Relaxed crystal structures

Th3ZrO8 (R-3m), relaxed in r2SCAN:
{"group": "R-3m", "cell": {"a": 3.903, "c": 37.54}, "sites": [["Zr", "3a", 0, 0, 0], ["Th", "3b", 0, 0, 0.5], ["Th", "6c", 0, 0, 0.2544], ["O", "6c", 0, 0, 0.0567], ["O", "6c", 0, 0, 0.1887], ["O", "6c", 0, 0, 0.3173], ["O", "6c", 0, 0, 0.4343]]}

Th3HfO8 (Pm-3m), relaxed in r2SCAN:
{"group": "Pm-3m", "cell": {"a": 5.472}, "sites": [["Hf", "1a", 0, 0, 0], ["Th", "3c", 0, 0.5, 0.5], ["O", "8g", 0.2399, 0.2399, 0.2399]]}

Th3HfO8 (P21/c), relaxed in r2SCAN:
{"group": "P2_1/c", "cell": {"a": 21.935, "b": 5.552, "c": 5.581, "beta": 93.15}, "sites": [["Hf", "4e", 0.0575, 0.065, 0.199], ["Th", "4e", 0.1792, 0.5109, 0.1764], ["Th", "4e", 0.3074, 0.0027, 0.2083], ["Th", "4e", 0.4358, 0.501, 0.2361], ["O", "4e", 0.0017, 0.2869, 0.3915], ["O", "4e", 0.1201, 0.8249, 0.3396], ["O", "4e", 0.1149, 0.2863, 0.4608], ["O", "4e", 0.2438, 0.7454, 0.45], ["O", "4e", 0.2426, 0.2462, 0.4397], ["O", "4e", 0.3716, 0.751, 0.471], ["O", "4e", 0.3715, 0.251, 0.4732], ["O", "4e", 0.4999, 0.25, 0.4997]]}

HfZr3O8 (P-42m), relaxed in r2SCAN:
{"group": "P-42m", "cell": {"a": 5.083, "c": 5.216}, "sites": [["Hf", "1a", 0, 0, 0], ["Zr", "1d", 0.5, 0.5, 0], ["Zr", "2f", 0.5, 0, 0.5], ["O", "4n", 0.2485, 0.2485, 0.1965], ["O", "4n", 0.2501, 0.2501, 0.6982]]}

Sr3Ca(O2)4 (P4/mmm), relaxed in r2SCAN:
{"group": "P4/mmm", "cell": {"a": 4.925, "c": 6.667}, "sites": [["Ca", "1a", 0, 0, 0], ["Sr", "1c", 0.5, 0.5, 0], ["Sr", "2e", 0, 0.5, 0.5], ["O", "2g", 0, 0, 0.3872], ["O", "2h", 0.5, 0.5, 0.3881], ["O", "4i", 0, 0.5, 0.1118]]}

Sr3Ca(O2)4 (I4/mcm), relaxed in r2SCAN:
{"group": "I4/mcm", "cell": {"a": 7.103, "c": 12.998}, "sites": [["Sr", "4a", 0, 0, 0.25], ["Sr", "8h", 0.2514, 0.7514, 0], ["Ca", "4b", 0, 0.5, 0.25], ["O", "8f", 0, 0, 0.0571], ["O", "8g", 0, 0.5, 0.0575], ["O", "16l", 0.218, 0.718, 0.1981]]}

GeSi3O8 (Cc), relaxed in r2SCAN:
{"group": "Cc", "cell": {"a": 7.198, "b": 12.52, "c": 7.324, "beta": 120.7}, "sites": [["Ge", "4a", 0.5068, 0.1577, 0.5408], ["Si", "4a", 0.4899, 0.8413, 0.4578], ["Si", "4a", 0.1357, 0.1061, 0.0638], ["Si", "4a", 0.8622, 0.8897, 0.9223], ["O", "4a", 0.0022, -0.0031, -0.0155], ["O", "4a", 0.4981, 0.109, 0.7582], ["O", "4a", 0.2602, 0.1304, 0.9365], ["O", "4a", 0.7549, 0.8759, 0.0689], ["O", "4a", 0.3036, 0.0954, 0.3162], ["O", "4a", 0.679, 0.8941, 0.6737], ["O", "4a", 0.0194, 0.2125, 0.4655], ["O", "4a", 0.9676, 0.7959, 0.5168]]}

Hf3GeO8 (P-43m), no spin, relaxed in r2SCAN:
{"group": "P-43m", "cell": {"a": 5.032}, "sites": [["Hf", "3c", 0, 0.5, 0.5], ["Ge", "1a", 0, 0, 0], ["O", "4e", 0.2051, 0.2051, 0.2051], ["O", "4e", 0.7001, 0.7001, 0.7001]]}
